Relaxed structures from a DFT study of MeSH adsorbed on Si(100)-(2×1), with one H on each dimer atom

They can include metastable forms and reference structures, such as a clean host or a free molecule. Learned potentials proposed many of the starting structures, and made any amorphous part.

A slab (CH28SSi56), relaxed in r2SCAN+rVV10 with the first 32 atoms held:
86
Lattice="10.8715 0 0 0 10.8715 0 0 0 31" pbc="T T F"
H 0.806 0.806 5.006
H 6.239 0.804 5
H 1.912 1.912 5.006
H 7.35 1.914 5
H 3.524 3.524 5.006
H 8.957 3.522 5
H 4.63 4.63 5.006
H 10.068 4.632 5
H 0.804 6.239 5
H 6.242 6.242 5.006
H 7.348 7.348 5.006
H 1.914 7.35 5
H 3.522 8.957 5
H 8.959 8.959 5.006
H 4.632 10.068 5
H 10.066 10.066 5.006
Si 0 0 5.928
Si 5.436 0 5.928
Si 2.718 2.718 5.928
Si 8.154 2.718 5.928
Si 0 5.436 5.928
Si 5.436 5.436 5.928
Si 2.718 8.154 5.928
Si 8.154 8.154 5.928
Si 4.077 1.359 7.287
Si 9.513 1.359 7.287
Si 1.359 4.077 7.287
Si 6.795 4.077 7.287
Si 4.077 6.795 7.287
Si 9.513 6.795 7.287
Si 1.359 9.513 7.287
Si 6.795 9.513 7.287
Si 8.133 0.023 8.644
Si 5.459 2.696 8.643
Si 10.849 2.739 8.643
Si 8.176 5.413 8.644
Si 2.695 5.462 8.643
Si 0.026 8.131 8.644
Si 5.411 8.177 8.643
Si 2.741 10.846 8.644
Si 1.358 1.354 9.919
Si 4.079 4.082 9.916
Si 6.79 6.793 9.917
Si 9.518 9.514 9.918
Si 6.794 1.357 10.081
Si 9.514 4.077 10.081
Si 1.365 6.801 10.086
Si 4.073 9.508 10.087
Si 2.718 2.72 11.223
Si 5.43 5.44 11.241
Si 8.153 8.154 11.223
Si 0.009 10.864 11.245
Si 8.153 2.716 11.479
Si 0.004 5.439 11.475
Si 2.721 8.154 11.504
Si 5.434 10.869 11.48
Si 9.586 1.282 12.72
Si 4 1.438 12.713
Si 1.439 4.006 12.713
Si 6.72 4.149 12.72
Si 9.438 6.871 12.709
Si 6.872 9.434 12.718
Si 4.152 6.717 12.75
Si 1.289 9.586 12.757
Si 2.205 0.535 13.94
Si 0.498 2.227 13.93
Si 4.931 3.219 13.937
Si 7.66 5.934 13.932
Si 5.964 7.637 13.941
Si 10.353 8.656 13.942
Si 8.657 10.364 13.938
Si 3.225 4.915 13.951
H 2.59 0.231 15.348
H 0.126 2.605 15.327
H 5.309 2.831 15.33
H 8.043 5.562 15.327
H 5.642 8.009 15.349
H 10.685 8.252 15.338
H 8.276 10.739 15.334
H 2.838 5.25 15.35
H 3.768 9.248 16.226
S 2.939 8.197 16.321
H 1.212 9.824 16.847
C 1.693 8.997 17.367
H 0.945 8.238 17.587
H 2.134 9.34 18.3

A slab (CH28SSi56), relaxed in r2SCAN+rVV10 with the first 32 atoms held:
86
Lattice="10.8715 0 0 0 10.8715 0 0 0 31" pbc="T T F"
H 0.806 0.806 5.006
H 6.239 0.804 5
H 1.912 1.912 5.006
H 7.35 1.914 5
H 3.524 3.524 5.006
H 8.957 3.522 5
H 4.63 4.63 5.006
H 10.068 4.632 5
H 0.804 6.239 5
H 6.242 6.242 5.006
H 7.348 7.348 5.006
H 1.914 7.35 5
H 3.522 8.957 5
H 8.959 8.959 5.006
H 4.632 10.068 5
H 10.066 10.066 5.006
Si 0 0 5.928
Si 5.436 0 5.928
Si 2.718 2.718 5.928
Si 8.154 2.718 5.928
Si 0 5.436 5.928
Si 5.436 5.436 5.928
Si 2.718 8.154 5.928
Si 8.154 8.154 5.928
Si 4.077 1.359 7.287
Si 9.513 1.359 7.287
Si 1.359 4.077 7.287
Si 6.795 4.077 7.287
Si 4.077 6.795 7.287
Si 9.513 6.795 7.287
Si 1.359 9.513 7.287
Si 6.795 9.513 7.287
Si 8.131 0.026 8.644
Si 5.462 2.695 8.643
Si 10.847 2.741 8.644
Si 8.177 5.41 8.643
Si 2.696 5.459 8.644
Si 0.023 8.133 8.643
Si 5.413 8.176 8.643
Si 2.739 10.849 8.644
Si 1.354 1.357 9.919
Si 4.082 4.079 9.917
Si 6.794 6.79 9.916
Si 9.514 9.518 9.919
Si 6.799 1.364 10.087
Si 9.507 4.071 10.086
Si 1.359 6.795 10.081
Si 4.078 9.515 10.081
Si 10.863 0.008 11.245
Si 2.72 2.718 11.223
Si 5.442 5.432 11.241
Si 8.155 8.152 11.223
Si 5.439 0.003 11.48
Si 8.152 2.718 11.504
Si 10.868 5.433 11.475
Si 2.719 8.156 11.479
Si 4.001 1.438 12.718
Si 1.435 4.001 12.709
Si 4.152 6.723 12.72
Si 9.434 6.866 12.713
Si 6.872 9.434 12.713
Si 1.286 9.59 12.72
Si 9.584 1.286 12.757
Si 6.721 4.155 12.75
Si 2.216 0.508 13.938
Si 0.52 2.216 13.941
Si 4.909 3.234 13.941
Si 3.212 4.938 13.932
Si 5.941 7.654 13.937
Si 10.374 8.645 13.93
Si 8.668 10.337 13.94
Si 7.647 5.958 13.951
H 2.596 0.133 15.334
H 0.189 2.621 15.337
H 5.231 2.861 15.349
H 2.829 5.31 15.327
H 5.564 8.042 15.329
H 10.746 8.268 15.327
H 8.281 10.642 15.348
H 8.034 5.623 15.351
H 7.113 1.634 16.23
S 7.954 2.676 16.318
H 9.666 1.033 16.841
C 9.195 1.867 17.361
H 9.951 2.619 17.577
H 8.754 1.53 18.297

A slab (CH28SSi56), relaxed in r2SCAN+rVV10 with the first 32 atoms held:
86
Lattice="10.8715 0 0 0 10.8715 0 0 0 31" pbc="T T F"
H 0.806 0.806 5.006
H 6.239 0.804 5
H 1.912 1.912 5.006
H 7.35 1.914 5
H 3.524 3.524 5.006
H 8.957 3.522 5
H 4.63 4.63 5.006
H 10.068 4.632 5
H 0.804 6.239 5
H 6.242 6.242 5.006
H 7.348 7.348 5.006
H 1.914 7.35 5
H 3.522 8.957 5
H 8.959 8.959 5.006
H 4.632 10.068 5
H 10.066 10.066 5.006
Si 0 0 5.928
Si 5.436 0 5.928
Si 2.718 2.718 5.928
Si 8.154 2.718 5.928
Si 0 5.436 5.928
Si 5.436 5.436 5.928
Si 2.718 8.154 5.928
Si 8.154 8.154 5.928
Si 4.077 1.359 7.287
Si 9.513 1.359 7.287
Si 1.359 4.077 7.287
Si 6.795 4.077 7.287
Si 4.077 6.795 7.287
Si 9.513 6.795 7.287
Si 1.359 9.513 7.287
Si 6.795 9.513 7.287
Si 8.132 0.023 8.644
Si 5.459 2.696 8.644
Si 10.849 2.74 8.643
Si 8.176 5.413 8.643
Si 2.695 5.461 8.644
Si 0.025 8.131 8.644
Si 5.41 8.177 8.643
Si 2.741 10.847 8.644
Si 1.358 1.356 9.918
Si 4.079 4.082 9.918
Si 6.791 6.794 9.916
Si 9.517 9.514 9.919
Si 6.795 1.359 10.082
Si 9.514 4.079 10.081
Si 1.363 6.799 10.087
Si 4.072 9.508 10.086
Si 2.718 2.72 11.226
Si 5.431 5.443 11.24
Si 8.152 8.155 11.226
Si 0.007 10.866 11.242
Si 8.155 2.72 11.479
Si 0.003 5.439 11.481
Si 2.718 8.153 11.502
Si 5.434 10.868 11.478
Si 9.588 1.286 12.72
Si 4.002 1.436 12.712
Si 1.438 4.003 12.719
Si 6.721 4.153 12.719
Si 4.155 6.722 12.747
Si 9.434 6.872 12.716
Si 6.867 9.434 12.717
Si 1.284 9.586 12.751
Si 2.213 0.524 13.941
Si 0.504 2.219 13.938
Si 4.935 3.217 13.934
Si 3.233 4.917 13.941
Si 7.652 5.941 13.938
Si 10.342 8.666 13.941
Si 8.648 10.373 13.933
Si 5.955 7.647 13.952
H 2.611 0.194 15.341
H 0.13 2.597 15.334
H 5.309 2.835 15.329
H 2.856 5.253 15.344
H 8.039 5.562 15.33
H 10.658 8.284 15.347
H 8.27 10.747 15.329
H 5.614 8.03 15.351
S 2.692 8.177 16.432
H 1.791 9.171 16.44
H 0.829 6.66 16.796
C 1.702 6.978 17.364
H 2.344 6.118 17.536
H 1.401 7.39 18.325

A slab (CH28SSi56), relaxed in r2SCAN+rVV10 with the first 32 atoms held:
86
Lattice="10.8715 0 0 0 10.8715 0 0 0 31" pbc="T T F"
H 0.806 0.806 5.006
H 6.239 0.804 5
H 1.912 1.912 5.006
H 7.35 1.914 5
H 3.524 3.524 5.006
H 8.957 3.522 5
H 4.63 4.63 5.006
H 10.068 4.632 5
H 0.804 6.239 5
H 6.242 6.242 5.006
H 7.348 7.348 5.006
H 1.914 7.35 5
H 3.522 8.957 5
H 8.959 8.959 5.006
H 4.632 10.068 5
H 10.066 10.066 5.006
Si 0 0 5.928
Si 5.436 0 5.928
Si 2.718 2.718 5.928
Si 8.154 2.718 5.928
Si 0 5.436 5.928
Si 5.436 5.436 5.928
Si 2.718 8.154 5.928
Si 8.154 8.154 5.928
Si 4.077 1.359 7.287
Si 9.513 1.359 7.287
Si 1.359 4.077 7.287
Si 6.795 4.077 7.287
Si 4.077 6.795 7.287
Si 9.513 6.795 7.287
Si 1.359 9.513 7.287
Si 6.795 9.513 7.287
Si 8.131 0.022 8.644
Si 5.457 2.696 8.644
Si 10.849 2.743 8.644
Si 8.18 5.413 8.643
Si 2.693 5.459 8.644
Si 0.023 8.129 8.644
Si 5.414 8.177 8.643
Si 2.741 10.85 8.644
Si 1.36 1.363 9.918
Si 4.073 4.076 9.919
Si 6.798 6.796 9.916
Si 9.511 9.508 9.917
Si 6.795 1.36 10.082
Si 9.518 4.081 10.086
Si 1.355 6.791 10.087
Si 4.076 9.512 10.081
Si 2.711 2.725 11.243
Si 5.438 5.435 11.225
Si 8.158 8.148 11.239
Si 0 10.87 11.225
Si 5.435 0 11.479
Si 8.155 2.722 11.479
Si 0 5.436 11.501
Si 2.715 8.152 11.48
Si 9.588 1.282 12.712
Si 4.001 1.433 12.721
Si 6.722 4.157 12.718
Si 4.156 6.719 12.713
Si 9.434 6.868 12.746
Si 6.869 9.438 12.719
Si 1.28 9.587 12.718
Si 1.433 4.005 12.752
Si 2.213 0.5 13.937
Si 0.504 2.195 13.941
Si 4.94 3.219 13.935
Si 3.247 4.927 13.941
Si 5.937 7.65 13.937
Si 10.357 8.673 13.94
Si 8.655 10.372 13.934
Si 7.634 5.945 13.952
H 2.587 0.12 15.333
H 0.105 2.522 15.342
H 5.318 2.845 15.331
H 2.929 5.315 15.346
H 5.549 8.028 15.329
H 10.736 8.335 15.341
H 8.281 10.755 15.329
H 7.973 5.564 15.352
H 0.989 4.428 16.433
S 0.006 5.34 16.448
H 1.754 6.988 16.819
C 0.905 6.606 17.385
H 0.202 7.419 17.556
H 1.232 6.217 18.346
